Relaxed surfaces of CaTi2N3 (P-3m1)

Miller indices refer to the conventional cell with roughly a = 3.1 Å, c = 8.0 Å. A slab's termination, or an adsorbate's site, needn't be the most stable one. Unless it was free, the lattice is the bulk crystal's, which may come from another functional.

A (01-12) slab with N6Ti4 beyond the crystal's formula (Ca8N30Ti20), relaxed in r2SCAN:
58
Lattice="6.1394 0 0 0 9.5281 0 0 0 24.1786" pbc="T T F"
Ca 0 9.494 7.333
N 1.498 2.084 7.502
N 4.642 2.084 7.502
Ti 3.07 3.206 7.729
Ti 0 3.261 7.766
N 1.536 4.871 7.8
N 4.604 4.871 7.8
Ti 0 6.273 7.949
N 1.49 7.619 7.902
N 4.649 7.619 7.902
Ti 3.07 6.363 7.953
N 0 3.298 9.741
N 3.07 3.305 9.713
Ca 1.565 1.394 9.752
Ca 4.575 1.394 9.752
Ti 1.55 4.71 9.897
Ti 4.589 4.71 9.897
N 0 6.249 9.91
N 3.07 6.253 9.904
Ti 1.539 7.847 9.883
Ti 4.601 7.847 9.883
N 0 9.176 9.948
N 3.07 9.132 10.116
N 1.526 4.812 11.954
N 4.614 4.812 11.954
Ti 3.07 6.233 12.035
Ca 0 2.96 12.078
Ca 3.07 2.974 12.101
Ti 0 6.199 12.068
N 1.535 7.731 12.089
N 4.605 7.731 12.089
Ti 0 9.229 12.143
Ti 3.07 9.263 12.111
N 1.544 1.122 12.225
N 4.596 1.122 12.225
N 0 6.33 14.063
N 3.07 6.286 14.23
Ti 1.519 1.224 14.282
Ti 4.62 1.224 14.282
Ti 1.531 7.615 14.295
Ti 4.609 7.615 14.295
N 0 9.209 14.274
N 3.07 9.213 14.269
N 3.07 2.636 14.438
Ca 1.505 4.54 14.427
Ca 4.634 4.54 14.427
N 0 2.629 14.465
Ti 0 9.099 16.226
Ti 3.07 9.189 16.23
N 1.579 7.843 16.276
N 4.56 7.843 16.276
N 1.534 1.063 16.379
N 4.606 1.063 16.379
Ti 0 2.728 16.45
Ti 3.07 2.673 16.412
N 1.572 3.85 16.677
N 4.567 3.85 16.677
Ca 3.07 5.968 16.845

A (01-12) slab with N4Ti2 beyond the crystal's formula (Ca10N34Ti22), relaxed in r2SCAN:
66
Lattice="3.0697 0 0 0 19.0562 0 0 0 26.3846" pbc="T T F"
Ca 0 0.016 7.454
N 1.535 1.948 7.587
N 1.535 4.757 7.838
N 1.535 14.643 7.831
Ti 0 3.241 7.853
Ti 0 15.833 7.944
N 1.535 17.354 7.89
Ti 0 6.298 7.98
N 1.535 7.499 7.977
Ca 1.535 10.9 9.486
N 0 12.773 9.681
Ti 1.535 14.044 9.654
N 0 3.304 9.802
Ca 1.535 1.46 9.925
Ti 1.535 7.82 9.882
N 0 15.819 9.873
Ti 1.535 17.431 9.887
Ti 1.535 4.724 9.972
N 0 6.247 9.958
N 0 18.733 10.022
N 0 9.172 10.057
N 1.535 14.354 11.864
N 1.535 4.818 12.002
Ca 0 12.439 11.984
Ti 0 15.696 11.974
Ti 0 6.238 12.112
N 1.535 7.73 12.109
Ti 0 9.26 12.065
N 1.535 17.272 12.07
Ca 0 2.966 12.179
N 1.535 10.628 12.188
Ti 0 18.803 12.198
N 1.535 1.139 12.302
N 0 15.806 14.083
N 0 6.317 14.196
Ca 1.535 13.98 14.206
Ti 1.535 17.198 14.186
Ti 1.535 7.685 14.32
N 0 9.215 14.276
Ti 1.535 10.708 14.273
N 0 18.73 14.314
Ti 1.535 1.249 14.41
Ca 1.535 4.507 14.4
N 0 12.127 14.383
N 0 2.592 14.521
N 1.535 7.773 16.328
N 1.535 10.698 16.426
Ti 0 12.221 16.412
N 1.535 17.268 16.363
N 1.535 1.127 16.512
Ti 0 9.125 16.503
Ca 0 15.485 16.46
Ti 0 18.571 16.498
N 1.535 13.641 16.583
Ti 0 2.902 16.73
N 1.535 4.172 16.704
Ca 0 6.046 16.899
Ti 1.535 1.112 18.441
N 0 9.447 18.408
Ti 1.535 10.648 18.404
N 0 12.188 18.547
Ti 1.535 13.705 18.532
N 0 18.648 18.495
N 0 2.303 18.554
N 0 14.998 18.797
Ca 1.535 16.929 18.931

A (01-12) slab with Ca2 beyond the crystal's formula (Ca12N30Ti20), relaxed in r2SCAN:
62
Lattice="3.0697 0 0 0 19.0562 0 0 0 26.3846" pbc="T T F"
Ca 0 0.2 7.19
Ca 0 9.097 7.349
N 1.535 1.875 7.484
Ti 0 3.244 7.819
N 1.535 4.711 7.768
N 1.535 7.514 7.769
Ti 0 6.132 7.961
N 0 3.243 9.733
Ca 1.535 11.067 9.704
Ca 1.535 1.321 9.83
N 0 12.959 9.806
N 0 18.576 9.813
Ti 1.535 4.703 9.945
N 0 6.207 9.92
Ti 1.535 7.786 9.918
N 0 9.169 9.896
Ti 1.535 14.233 10.038
N 0 15.782 9.99
Ti 1.535 17.234 10.105
N 1.535 4.782 11.957
Ti 0 6.23 12.019
N 1.535 14.313 11.963
Ca 0 2.94 12.07
N 1.535 7.74 12.091
Ti 0 9.261 12.104
Ca 0 12.426 12.116
Ti 0 15.76 12.139
N 1.535 17.25 12.088
N 1.535 1.123 12.199
N 1.535 10.626 12.175
Ti 0 18.759 12.186
Ti 1.535 1.186 14.246
N 0 6.319 14.209
N 0 15.822 14.185
Ti 1.535 17.243 14.199
Ca 1.535 4.52 14.268
Ti 1.535 7.685 14.281
N 0 9.205 14.293
Ca 1.535 14.006 14.315
N 0 18.752 14.296
N 0 2.632 14.422
Ti 1.535 10.715 14.366
N 0 12.163 14.428
Ti 0 2.713 16.347
Ti 0 18.768 16.279
N 1.535 1.163 16.395
Ti 0 12.242 16.44
N 1.535 7.776 16.489
Ti 0 9.159 16.466
N 1.535 10.738 16.465
N 1.535 3.987 16.579
Ca 0 15.625 16.554
N 1.535 17.426 16.572
Ca 0 5.878 16.681
N 1.535 13.703 16.651
Ti 1.535 10.813 18.423
N 0 9.432 18.616
N 0 12.235 18.617
Ti 1.535 13.701 18.565
N 0 15.071 18.9
Ca 1.535 7.848 19.036
Ca 1.535 16.745 19.195
